Relaxed structures from a DFT study of interstitial B at the (011) twin boundary in MnP-type NiSi

They can include metastable forms and reference structures, such as a clean host or a free molecule. Learned potentials proposed many of the starting structures, and made any amorphous part.

A periodic cell (BNi80Si80), relaxed in r2SCAN with the first 24 atoms held:
161
Lattice="5.111 6.4961 0 -5.111 6.4961 0 0 0 28.746" pbc="T T T"
Ni 1.278 2.086 0
Ni -1.278 2.733 0
Ni -1.278 5.334 0
Ni 3.833 5.334 0
Ni -3.833 5.981 0
Ni 1.278 5.981 0
Ni 1.278 8.582 0
Ni -1.278 9.229 0
Si -0.401 0.762 0.951
Si 0.401 4.01 0.951
Si -0.401 7.258 0.951
Si 0.401 10.507 0.951
Si -2.846 5.54 1.96
Si 2.265 5.54 1.96
Si -2.265 8.788 1.96
Si 2.846 8.788 1.96
Si -0.291 2.292 26.787
Si 0.291 5.54 26.787
Si -0.291 8.788 26.787
Si 0.291 12.036 26.787
Si -2.956 4.011 27.796
Si 2.155 4.01 27.796
Si -2.155 7.258 27.796
Si 2.956 7.258 27.796
Ni -1.217 4.211 2.676
Ni -3.892 7.462 2.682
Ni 1.216 7.463 2.679
Ni -1.217 10.709 2.682
Ni 1.318 3.664 3.065
Ni -1.316 6.913 3.064
Ni 3.794 6.914 3.068
Ni 1.316 10.16 3.069
Si -0.344 2.346 3.832
Si 0.348 5.594 3.825
Si -0.348 8.841 3.836
Si 0.348 12.093 3.834
Si -2.185 3.995 4.777
Si 2.926 4.002 4.779
Si -2.913 7.245 4.78
Si 2.175 7.246 4.778
Ni 1.249 2.696 5.579
Ni -1.228 5.945 5.569
Ni 3.864 5.96 5.575
Ni 1.238 9.191 5.576
Ni -1.318 2.106 5.908
Ni -3.785 5.368 5.909
Ni 1.319 5.364 5.908
Ni -1.311 8.609 5.925
Si 0.369 0.815 6.68
Si -0.357 4.056 6.671
Si 0.357 7.304 6.721
Si -0.372 10.578 6.665
Si -2.154 5.731 7.645
Si 2.202 8.957 7.634
Si 2.886 5.732 7.654
Si -2.914 8.928 7.661
Ni 1.251 4.375 8.434
Ni 3.876 7.644 8.428
Ni 1.258 10.959 8.38
Ni -1.221 7.665 8.529
Ni -1.348 10.344 8.745
Ni -1.312 3.78 8.752
Ni -3.791 7.052 8.761
Ni 1.276 7.117 8.863
Si 0.404 9.184 9.436
Si -0.343 5.623 9.519
Si 0.365 2.493 9.605
Si -0.371 12.258 9.569
Si 2.216 4.144 10.537
Si -2.875 4.193 10.505
Si 2.989 7.372 10.529
Si -2.39 7.458 10.538
B -0.264 7.435 10.577
Ni -1.255 2.832 11.322
Ni -3.887 6.056 11.345
Ni 1.223 6.099 11.294
Ni -1.205 9.279 11.28
Ni 1.309 8.737 11.474
Ni 3.783 5.518 11.694
Ni -1.318 5.62 11.673
Ni 1.326 2.324 11.756
Si 0.304 10.65 12.43
Si -0.307 0.959 12.452
Si 0.238 4.227 12.45
Si -0.072 7.451 12.691
Si -2.963 5.702 13.447
Si -2.129 8.95 13.439
Si 2.881 8.96 13.424
Si 2.151 5.734 13.455
Ni 1.277 3.74 14.359
Ni -1.298 4.374 14.421
Ni -1.31 6.981 14.418
Ni 3.82 7.008 14.395
Ni -3.847 7.637 14.39
Ni 1.271 10.263 14.419
Ni -1.277 10.884 14.394
Ni 1.292 7.619 14.584
Si -0.398 2.462 15.349
Si 0.37 5.658 15.376
Si -0.409 8.981 15.39
Si 0.385 12.224 15.364
Si 2.267 4.159 16.343
Si -2.868 4.177 16.384
Si -2.268 7.421 16.381
Si 2.889 7.425 16.401
Ni 1.214 2.25 17.107
Ni -1.23 5.489 17.117
Ni 3.888 5.487 17.112
Ni 1.218 8.734 17.106
Ni -1.314 2.809 17.473
Ni 1.312 6.049 17.461
Ni -3.804 6.055 17.483
Ni -1.326 9.299 17.491
Si 0.354 4.122 18.244
Si -0.354 0.875 18.254
Si -0.355 7.364 18.25
Si 0.351 10.61 18.251
Si -2.195 5.73 19.207
Si 2.915 5.729 19.197
Si -2.93 8.98 19.204
Si 2.19 8.977 19.197
Ni -1.242 3.783 19.988
Ni -3.876 7.031 19.991
Ni 1.238 7.031 19.987
Ni -1.244 10.278 19.989
Ni 1.314 4.37 20.328
Ni -1.321 7.617 20.331
Ni 3.79 7.613 20.334
Ni 1.314 10.861 20.333
Si 0.358 2.423 21.102
Si -0.364 5.67 21.1
Si 0.359 8.916 21.099
Si -0.365 12.163 21.101
Si -2.192 4.044 22.066
Si 2.916 4.042 22.065
Si -2.922 7.291 22.067
Si 2.188 7.291 22.067
Ni -1.241 2.096 22.839
Ni -3.874 5.342 22.84
Ni 1.237 5.344 22.84
Ni -1.241 8.592 22.838
Ni 1.312 2.682 23.176
Ni -1.316 5.931 23.175
Ni 3.794 5.931 23.174
Ni 1.313 9.18 23.174
Si 0.367 0.733 23.968
Si -0.371 3.982 23.969
Si 0.368 7.231 23.969
Si -0.372 10.477 23.967
Si -2.902 5.59 24.917
Si 2.208 5.59 24.917
Si -2.21 8.838 24.916
Si 2.901 8.838 24.916
Ni 1.239 3.661 25.682
Ni -1.24 6.91 25.682
Ni 3.871 6.91 25.682
Ni 1.239 10.158 25.682
Ni -1.338 4.211 26.068
Ni -3.774 7.459 26.067
Ni 1.337 7.459 26.069
Ni -1.338 10.707 26.067

A periodic cell (BNi80Si80), relaxed in r2SCAN with the first 24 atoms held:
161
Lattice="5.111 6.4961 0 -5.111 6.4961 0 0 0 28.746" pbc="T T T"
Ni 1.278 2.086 0
Ni -1.278 2.733 0
Ni -1.278 5.334 0
Ni 3.833 5.334 0
Ni -3.833 5.981 0
Ni 1.278 5.981 0
Ni 1.278 8.582 0
Ni -1.278 9.229 0
Si -0.401 0.762 0.951
Si 0.401 4.01 0.951
Si -0.401 7.258 0.951
Si 0.401 10.507 0.951
Si -2.846 5.54 1.96
Si 2.265 5.54 1.96
Si -2.265 8.788 1.96
Si 2.846 8.788 1.96
Si -0.291 2.292 26.787
Si 0.291 5.54 26.787
Si -0.291 8.788 26.787
Si 0.291 12.036 26.787
Si -2.956 4.011 27.796
Si 2.155 4.01 27.796
Si -2.155 7.258 27.796
Si 2.956 7.258 27.796
Ni -1.217 4.212 2.678
Ni -3.894 7.46 2.675
Ni 1.219 7.46 2.676
Ni -1.217 10.708 2.673
Ni 1.318 3.663 3.063
Ni -1.315 6.91 3.062
Ni 3.796 6.911 3.064
Ni 1.316 10.159 3.063
Si -0.344 2.344 3.827
Si 0.349 5.593 3.826
Si -0.346 8.84 3.826
Si 0.347 12.088 3.828
Si -2.186 3.984 4.775
Si 2.929 3.988 4.774
Si -2.924 7.234 4.773
Si 2.187 7.235 4.777
Ni 1.246 2.689 5.565
Ni -1.239 5.935 5.561
Ni 3.872 5.937 5.569
Ni 1.239 9.186 5.567
Ni -1.315 2.099 5.902
Ni -3.792 5.35 5.905
Ni 1.319 5.35 5.903
Ni -1.315 8.597 5.9
Si 0.371 0.804 6.675
Si -0.362 4.048 6.67
Si 0.363 7.296 6.674
Si -0.366 10.546 6.678
Si -2.188 5.681 7.637
Si 2.921 5.68 7.644
Si -2.907 8.931 7.64
Si 2.193 8.922 7.637
Ni 1.239 4.383 8.405
Ni -1.232 7.626 8.412
Ni 3.875 7.625 8.404
Ni 1.245 10.87 8.401
Ni -1.314 3.791 8.744
Ni -3.784 7.043 8.75
Ni 1.315 7.041 8.75
Ni -1.31 10.293 8.764
Si 0.368 2.494 9.511
Si -0.368 5.74 9.541
Si 0.358 8.987 9.55
Si -0.352 12.238 9.532
Si -2.888 4.133 10.475
Si 2.194 4.116 10.49
Si -2.175 7.383 10.501
Si 2.913 7.363 10.484
Ni -1.23 2.814 11.244
Ni 1.234 6.048 11.249
Ni -3.849 6.067 11.257
Ni -1.241 9.319 11.318
Ni 1.33 2.233 11.587
Ni -1.315 5.5 11.643
Ni 3.78 5.491 11.604
Ni 1.349 8.738 11.616
Si -0.304 0.935 12.332
Si 0.384 10.689 12.302
Si 0.298 4.146 12.406
Si -0.274 7.415 12.4
Si 2.132 5.705 13.349
Si -2.942 5.709 13.388
Si -2.227 8.857 13.371
Si 2.959 8.976 13.361
Ni -1.242 10.8 13.961
Ni 3.82 7.031 14.278
Ni 1.258 7.628 14.313
Ni 1.288 10.228 14.343
Ni 1.295 3.745 14.391
Ni -1.272 4.373 14.361
Ni -1.278 6.968 14.37
Ni -3.836 7.61 14.416
Si -0.399 2.46 15.308
Si 0.406 5.714 15.335
Si -0.416 8.969 15.276
Si 0.494 12.167 15.329
B 3.628 5.51 15.486
Si -2.839 4.146 16.328
Si 2.869 7.348 16.349
Si -2.244 7.43 16.342
Si 2.259 4.205 16.405
Ni 1.216 2.25 17.05
Ni -1.23 5.498 17.072
Ni 1.229 8.725 17.054
Ni -1.307 2.756 17.43
Ni 3.892 5.429 17.397
Ni -3.777 6.045 17.462
Ni 1.279 6.066 17.499
Ni -1.317 9.281 17.457
Si 0.33 4.117 18.233
Si -0.366 7.372 18.245
Si -0.332 0.871 18.286
Si 0.411 10.563 18.253
Si -2.192 5.72 19.18
Si -2.936 8.976 19.172
Si 2.19 8.961 19.182
Si 2.876 5.765 19.329
Ni -1.246 3.773 19.986
Ni -3.863 7.031 19.996
Ni 1.2 7.046 20.02
Ni -1.248 10.287 19.967
Ni 1.29 4.358 20.338
Ni -1.329 7.617 20.322
Ni 1.325 10.853 20.343
Ni 3.785 7.644 20.367
Si 0.366 2.417 21.11
Si -0.386 5.666 21.104
Si 0.341 8.929 21.105
Si -0.351 12.174 21.114
Si -2.192 4.038 22.073
Si 2.918 4.05 22.053
Si -2.918 7.292 22.073
Si 2.183 7.299 22.087
Ni -1.24 2.096 22.849
Ni 1.232 5.344 22.843
Ni -1.244 8.599 22.84
Ni -3.872 5.342 22.851
Ni 1.317 2.687 23.178
Ni -1.32 5.93 23.182
Ni 3.795 5.929 23.185
Ni 1.306 9.188 23.181
Si 0.369 0.736 23.971
Si -0.372 3.98 23.971
Si 0.361 7.234 23.972
Si -0.379 10.48 23.975
Si -2.901 5.592 24.924
Si 2.208 5.591 24.919
Si -2.21 8.838 24.919
Si 2.9 8.84 24.921
Ni 1.239 3.663 25.682
Ni -1.24 6.91 25.688
Ni 3.87 6.909 25.683
Ni 1.237 10.16 25.682
Ni -1.338 4.211 26.071
Ni -3.774 7.46 26.072
Ni 1.336 7.46 26.069
Ni -1.339 10.707 26.075

A periodic cell (BNi80Si80), relaxed in r2SCAN with the first 24 atoms held:
161
Lattice="5.111 6.4961 0 -5.111 6.4961 0 0 0 28.746" pbc="T T T"
Ni 1.278 2.086 0
Ni -1.278 2.733 0
Ni -1.278 5.334 0
Ni 3.833 5.334 0
Ni -3.833 5.981 0
Ni 1.278 5.981 0
Ni 1.278 8.582 0
Ni -1.278 9.229 0
Si -0.401 0.762 0.951
Si 0.401 4.01 0.951
Si -0.401 7.258 0.951
Si 0.401 10.507 0.951
Si -2.846 5.54 1.96
Si 2.265 5.54 1.96
Si -2.265 8.788 1.96
Si 2.846 8.788 1.96
Si -0.291 2.292 26.787
Si 0.291 5.54 26.787
Si -0.291 8.788 26.787
Si 0.291 12.036 26.787
Si -2.956 4.011 27.796
Si 2.155 4.01 27.796
Si -2.155 7.258 27.796
Si 2.956 7.258 27.796
Ni -1.215 4.211 2.676
Ni -3.891 7.459 2.676
Ni 1.221 7.46 2.674
Ni -1.214 10.708 2.672
Ni 1.322 3.663 3.065
Ni -1.312 6.91 3.061
Ni 3.799 6.91 3.065
Ni 1.32 10.159 3.065
Si -0.337 2.343 3.824
Si 0.352 5.593 3.821
Si -0.339 8.838 3.824
Si 0.35 12.087 3.827
Si -2.177 3.977 4.774
Si 2.941 3.981 4.772
Si -2.916 7.228 4.772
Si 2.191 7.23 4.775
Ni 1.259 2.685 5.568
Ni -1.227 5.931 5.558
Ni 3.879 5.93 5.567
Ni 1.247 9.181 5.57
Ni -1.303 2.088 5.894
Ni -3.782 5.339 5.9
Ni 1.329 5.342 5.894
Ni -1.303 8.59 5.899
Si 0.389 0.797 6.669
Si -0.353 4.04 6.659
Si 0.38 7.289 6.677
Si -0.36 10.541 6.684
Si -2.165 5.669 7.629
Si 2.915 5.68 7.637
Si -2.887 8.923 7.642
Si 2.21 8.913 7.632
Ni 1.244 4.363 8.4
Ni -1.213 7.609 8.406
Ni 3.896 7.628 8.383
Ni 1.27 10.857 8.389
Ni -1.283 3.78 8.739
Ni -3.747 7.042 8.744
Ni 1.326 7.043 8.766
Ni -1.3 10.293 8.776
Si 0.375 2.463 9.55
Si -0.322 12.251 9.467
Si -0.338 5.731 9.572
Si 0.36 8.982 9.554
Si -2.81 4.133 10.444
Si 2.16 4.095 10.482
Si 2.957 7.342 10.471
Si -2.152 7.406 10.505
Ni -3.816 6.101 11.236
Ni -1.209 2.775 11.305
Ni 1.274 6.044 11.309
Ni -1.233 9.328 11.366
Ni 3.82 5.443 11.498
Ni 1.395 8.692 11.594
Ni 1.316 2.229 11.651
Ni -1.296 5.507 11.67
Si 0.58 10.704 12.168
Si -0.305 0.869 12.427
Si 0.319 4.164 12.437
Si -0.275 7.419 12.391
B -1.23 10.617 13
Si 2.324 5.608 13.398
Si -2.968 5.735 13.419
Si 2.945 8.964 13.412
Si -2.208 8.881 13.488
Ni 1.287 7.569 14.198
Ni 1.182 10.284 14.312
Ni 1.243 3.725 14.434
Ni -1.31 4.386 14.383
Ni -1.271 6.971 14.373
Ni 3.814 7.026 14.445
Ni -3.875 7.612 14.434
Ni -1.343 10.752 14.904
Si 0.403 5.707 15.327
Si -0.453 2.48 15.379
Si -0.248 8.804 15.41
Si 0.366 12.203 15.403
Si -2.906 4.129 16.321
Si -2.299 7.403 16.346
Si 2.801 7.416 16.381
Si 2.109 4.19 16.486
Ni 1.17 2.22 17.125
Ni -1.269 5.486 17.086
Ni 3.851 5.488 17.15
Ni 1.211 8.712 17.238
Ni -1.331 9.321 17.399
Ni -1.365 2.804 17.49
Ni -3.821 6.038 17.487
Ni 1.263 6.061 17.501
Si -0.419 7.376 18.242
Si -0.393 0.86 18.261
Si 0.293 4.119 18.272
Si 0.338 10.611 18.269
Si -2.21 5.733 19.194
Si 2.888 5.744 19.221
Si -2.925 8.984 19.183
Si 2.18 8.992 19.272
Ni -1.255 3.794 20.011
Ni -3.887 7.041 19.987
Ni 1.205 7.043 19.994
Ni -1.266 10.293 19.984
Ni 1.292 4.369 20.342
Ni -1.345 7.619 20.337
Ni 3.779 7.621 20.355
Ni 1.301 10.883 20.353
Si 0.35 2.423 21.108
Si -0.381 5.68 21.113
Si 0.329 8.932 21.111
Si -0.378 12.174 21.109
Si -2.205 4.047 22.085
Si 2.907 4.048 22.069
Si -2.933 7.291 22.07
Si 2.169 7.301 22.071
Ni -3.886 5.349 22.849
Ni 1.226 5.35 22.844
Ni -1.254 8.594 22.849
Ni -1.251 2.095 22.85
Ni 1.306 2.687 23.177
Ni -1.326 5.935 23.188
Ni 3.783 5.936 23.179
Ni 1.298 9.183 23.185
Si 0.362 0.737 23.971
Si -0.377 3.983 23.972
Si 0.36 7.233 23.976
Si -0.383 10.483 23.974
Si -2.909 5.592 24.923
Si 2.203 5.591 24.92
Si -2.216 8.839 24.923
Si 2.894 8.84 24.923
Ni 1.235 3.663 25.684
Ni -1.244 6.91 25.686
Ni 3.867 6.911 25.683
Ni 1.234 10.159 25.684
Ni -1.34 4.212 26.07
Ni -3.777 7.46 26.071
Ni 1.336 7.46 26.074
Ni -1.342 10.709 26.075

A periodic cell (BNi80Si80), relaxed in r2SCAN with the first 24 atoms held:
161
Lattice="5.111 6.4961 0 -5.111 6.4961 0 0 0 28.746" pbc="T T T"
Ni 1.278 2.086 0
Ni -1.278 2.733 0
Ni -1.278 5.334 0
Ni 3.833 5.334 0
Ni -3.833 5.981 0
Ni 1.278 5.981 0
Ni 1.278 8.582 0
Ni -1.278 9.229 0
Si -0.401 0.762 0.951
Si 0.401 4.01 0.951
Si -0.401 7.258 0.951
Si 0.401 10.507 0.951
Si -2.846 5.54 1.96
Si 2.265 5.54 1.96
Si -2.265 8.788 1.96
Si 2.846 8.788 1.96
Si -0.291 2.292 26.787
Si 0.291 5.54 26.787
Si -0.291 8.788 26.787
Si 0.291 12.036 26.787
Si -2.956 4.011 27.796
Si 2.155 4.01 27.796
Si -2.155 7.258 27.796
Si 2.956 7.258 27.796
Ni -1.217 4.206 2.676
Ni -3.894 7.457 2.676
Ni 1.22 7.458 2.675
Ni -1.22 10.703 2.676
Ni 1.316 3.657 3.064
Ni -1.315 6.906 3.062
Ni 3.794 6.907 3.063
Ni 1.315 10.155 3.063
Si -0.342 2.335 3.832
Si 0.351 5.588 3.824
Si -0.344 8.832 3.826
Si 0.34 12.081 3.823
Si -2.183 3.961 4.773
Si 2.921 3.967 4.774
Si -2.932 7.208 4.773
Si 2.192 7.22 4.776
Ni 1.246 2.658 5.58
Ni -1.241 5.915 5.55
Ni 3.871 5.914 5.575
Ni 1.24 9.167 5.569
Ni -1.306 2.071 5.912
Ni -3.801 5.32 5.891
Ni 1.327 5.333 5.902
Ni -1.325 8.566 5.895
Si -0.355 4.03 6.644
Si 0.37 0.763 6.706
Si 0.351 7.273 6.663
Si -0.39 10.514 6.66
Si -2.19 5.64 7.622
Si 2.192 8.85 7.633
Si 2.928 5.633 7.661
Si -2.918 8.867 7.655
Ni 1.217 10.814 8.332
Ni 1.243 4.318 8.408
Ni -1.236 7.588 8.43
Ni 3.88 7.571 8.444
Ni -1.3 3.718 8.695
Ni 1.301 6.979 8.732
Ni -3.76 6.977 8.791
Ni -1.32 10.237 8.756
Si -0.38 5.673 9.473
Si 0.393 2.44 9.569
Si 0.35 8.918 9.576
Si -0.351 12.173 9.567
Si -2.914 3.998 10.297
Si 2.192 4.09 10.504
Si 2.853 7.262 10.494
Si -2.167 7.308 10.575
Ni -1.217 2.598 11.175
Ni -3.912 6.034 11.296
Ni 1.215 5.989 11.317
Ni -1.241 9.3 11.297
B -0.907 5.822 11.424
Ni 1.326 2.282 11.726
Ni 3.739 5.444 11.664
Ni 1.347 8.78 11.706
Ni -2.256 4.451 12.3
Si -0.306 0.875 12.403
Si 0.058 4.196 12.402
Si 0.287 10.688 12.413
Si -0.311 7.471 12.473
Si 2.148 5.774 13.422
Si -2.161 9.016 13.441
Si 2.996 8.969 13.459
Si -2.959 5.953 13.638
Ni 1.243 3.826 14.318
Ni -1.273 10.957 14.342
Ni 3.821 7.069 14.404
Ni 1.276 7.703 14.379
Ni 1.294 10.327 14.377
Ni -1.256 7.141 14.488
Ni -3.854 7.77 14.5
Ni -1.297 4.461 14.607
Si 0.406 5.785 15.344
Si -0.413 2.528 15.399
Si -0.382 9.075 15.375
Si 0.358 12.284 15.374
Si 2.261 4.218 16.31
Si -2.881 4.245 16.391
Si -2.242 7.513 16.428
Si 2.833 7.479 16.374
Ni 1.209 2.311 17.113
Ni -1.219 5.558 17.101
Ni 3.872 5.552 17.112
Ni 1.215 8.815 17.12
Ni -1.328 2.867 17.494
Ni -3.808 6.118 17.483
Ni 1.313 6.101 17.466
Ni -1.32 9.387 17.495
Si 0.35 4.179 18.248
Si -0.364 0.931 18.254
Si -0.347 7.432 18.252
Si 0.349 10.687 18.261
Si -2.191 5.777 19.193
Si 2.914 5.778 19.201
Si -2.929 9.026 19.206
Si 2.181 9.029 19.21
Ni -1.244 3.83 19.993
Ni -3.875 7.073 19.991
Ni 1.234 7.075 19.993
Ni -1.245 10.326 19.993
Ni 1.313 4.415 20.329
Ni -1.321 7.658 20.332
Ni 3.787 7.663 20.332
Ni 1.314 10.912 20.339
Si 0.36 2.465 21.101
Si -0.369 5.711 21.102
Si 0.357 8.962 21.106
Si -0.37 12.21 21.105
Si -2.193 4.073 22.07
Si 2.916 4.072 22.067
Si -2.923 7.32 22.067
Si 2.19 7.32 22.069
Ni -1.24 2.123 22.839
Ni -3.876 5.372 22.839
Ni 1.236 5.372 22.839
Ni -1.241 8.619 22.839
Ni 1.312 2.708 23.179
Ni -1.317 5.958 23.178
Ni 3.793 5.956 23.181
Ni 1.313 9.205 23.18
Si 0.367 0.758 23.971
Si -0.371 4.006 23.971
Si 0.368 7.255 23.971
Si -0.372 10.501 23.971
Si -2.903 5.597 24.917
Si 2.207 5.597 24.918
Si -2.21 8.845 24.917
Si 2.902 8.845 24.917
Ni 1.238 3.667 25.684
Ni -1.24 6.915 25.683
Ni 3.872 6.915 25.684
Ni 1.239 10.163 25.683
Ni -1.338 4.215 26.071
Ni -3.773 7.463 26.072
Ni 1.338 7.464 26.071
Ni -1.339 10.711 26.071

A slab (BNi80Si80), relaxed in r2SCAN with the first 24 atoms held:
161
Lattice="5.111 6.4961 0 -5.111 6.4961 0 0 0 40.47" pbc="T T F"
Si -0.293 2.347 19.711
Si 0.298 5.595 19.711
Si -0.293 8.843 19.711
Si 0.298 12.091 19.711
Si -2.95 4.055 20.719
Si 2.161 4.055 20.719
Si -2.156 7.303 20.719
Si 2.955 7.303 20.719
Ni 1.278 2.13 21.662
Ni -1.276 2.772 21.68
Ni -1.273 5.379 21.662
Ni 3.838 5.378 21.662
Ni -3.829 6.02 21.68
Ni 1.282 6.02 21.68
Ni 1.278 8.627 21.662
Ni -1.276 9.268 21.68
Si -0.399 0.802 22.62
Si 0.404 4.05 22.62
Si -0.399 7.298 22.62
Si 0.404 10.546 22.62
Si -2.842 5.568 23.636
Si 2.269 5.568 23.636
Si -2.263 8.816 23.636
Si 2.848 8.816 23.636
Si -2.957 5.709 6.503
Si 2.154 5.709 6.503
Si -2.151 8.958 6.504
Si 2.96 8.958 6.504
Ni 1.283 3.763 7.287
Ni -1.279 7.011 7.287
Ni 3.832 7.011 7.287
Ni 1.283 10.259 7.287
Ni -1.344 4.4 7.516
Ni -3.764 7.648 7.515
Ni 1.347 7.648 7.515
Ni -1.344 10.896 7.516
Si -0.348 2.462 8.212
Si 0.352 5.71 8.212
Si -0.347 8.958 8.212
Si 0.351 12.207 8.212
Si -2.886 4.224 9.263
Si 2.225 4.224 9.262
Si -2.221 7.473 9.262
Si 2.889 7.472 9.262
Ni 1.232 2.29 10.028
Ni -1.229 5.539 10.028
Ni 3.882 5.539 10.028
Ni 1.232 8.787 10.028
Ni -1.306 2.866 10.346
Ni -3.802 6.114 10.346
Ni 1.309 6.114 10.346
Ni -1.306 9.362 10.346
Si -0.356 0.929 11.13
Si 0.36 4.177 11.13
Si -0.356 7.425 11.131
Si 0.359 10.673 11.13
Si -2.197 5.817 12.094
Si 2.914 5.817 12.094
Si -2.909 9.065 12.094
Si 2.202 9.065 12.094
Ni -1.237 3.874 12.882
Ni -3.87 7.122 12.883
Ni 1.241 7.122 12.883
Ni -1.237 10.37 12.883
Ni 1.318 4.458 13.209
Ni -1.314 7.706 13.21
Ni 3.796 7.706 13.21
Ni 1.318 10.954 13.209
Si 0.365 2.514 13.999
Si -0.361 5.761 13.999
Si 0.365 9.01 13.999
Si -0.361 12.258 13.999
Si -2.195 4.12 14.963
Si 2.916 4.12 14.963
Si -2.913 7.368 14.963
Si 2.198 7.368 14.963
Ni -1.237 2.175 15.738
Ni -3.871 5.423 15.738
Ni 1.24 5.423 15.738
Ni -1.237 8.671 15.738
Ni 1.317 2.755 16.087
Ni -1.312 6.003 16.086
Ni 3.799 6.003 16.087
Ni 1.317 9.251 16.087
Si 0.368 0.807 16.877
Si -0.364 4.055 16.877
Si 0.368 7.303 16.877
Si -0.364 10.551 16.877
Si -2.904 5.649 17.825
Si 2.207 5.649 17.826
Si -2.203 8.898 17.825
Si 2.909 8.898 17.825
Ni 1.242 3.717 18.602
Ni -1.238 6.966 18.602
Ni 3.873 6.966 18.602
Ni 1.242 10.213 18.601
Ni -1.334 4.271 18.978
Ni -3.772 7.519 18.979
Ni 1.339 7.519 18.978
Ni -1.334 10.768 18.978
Ni -1.212 4.237 24.352
Ni -3.889 7.486 24.359
Ni 1.221 7.484 24.356
Ni -1.215 10.735 24.353
Ni 1.32 3.694 24.747
Ni -1.314 6.939 24.744
Ni 3.8 6.938 24.741
Ni 1.32 10.189 24.743
Si -0.334 2.369 25.515
Si 0.34 5.617 25.521
Si -0.344 8.869 25.509
Si 0.346 12.114 25.512
Si -2.169 4.006 26.461
Si 2.927 4.015 26.465
Si -2.92 7.26 26.467
Si 2.196 7.256 26.46
Ni 1.245 9.215 27.242
Ni 1.247 2.712 27.279
Ni -1.244 5.954 27.282
Ni 3.88 5.955 27.265
Ni -1.301 2.121 27.589
Ni -3.782 5.36 27.585
Ni 1.314 5.365 27.598
Ni -1.322 8.631 27.592
Si 0.355 7.332 28.327
Si 0.393 0.811 28.366
Si -0.366 4.064 28.407
Si -0.344 10.561 28.388
Si 2.922 5.644 29.334
Si 2.207 8.941 29.317
Si -2.2 5.681 29.371
Si -2.907 8.923 29.365
Ni 3.895 7.619 30.039
Ni 1.243 4.354 30.137
Ni -1.237 7.615 30.13
Ni 1.257 10.848 30.146
Ni 1.309 7.028 30.358
Ni -1.33 3.806 30.499
Ni -3.781 7.05 30.475
Ni -1.309 10.283 30.459
Si -0.313 12.213 31.244
Si 0.312 2.477 31.264
Si -0.284 5.745 31.27
Si 0.362 8.941 31.265
Si 2.851 7.275 31.991
Si -2.929 4.047 32.31
Si 2.191 4.032 32.3
Si -2.205 7.264 32.261
Ni -1.298 2.662 33.008
Ni -3.927 5.981 33.031
Ni -1.202 9.215 32.959
Ni 1.277 2.073 33.243
Ni -1.262 5.341 33.225
Ni 3.771 5.414 33.228
Ni 1.274 6.015 33.167
Ni 1.316 8.554 33.364
Si 0.364 3.996 33.983
B 2.847 7.346 34.007
Si 0.348 10.553 33.99
Si -0.486 7.312 34.083
Si -0.307 0.808 34.2
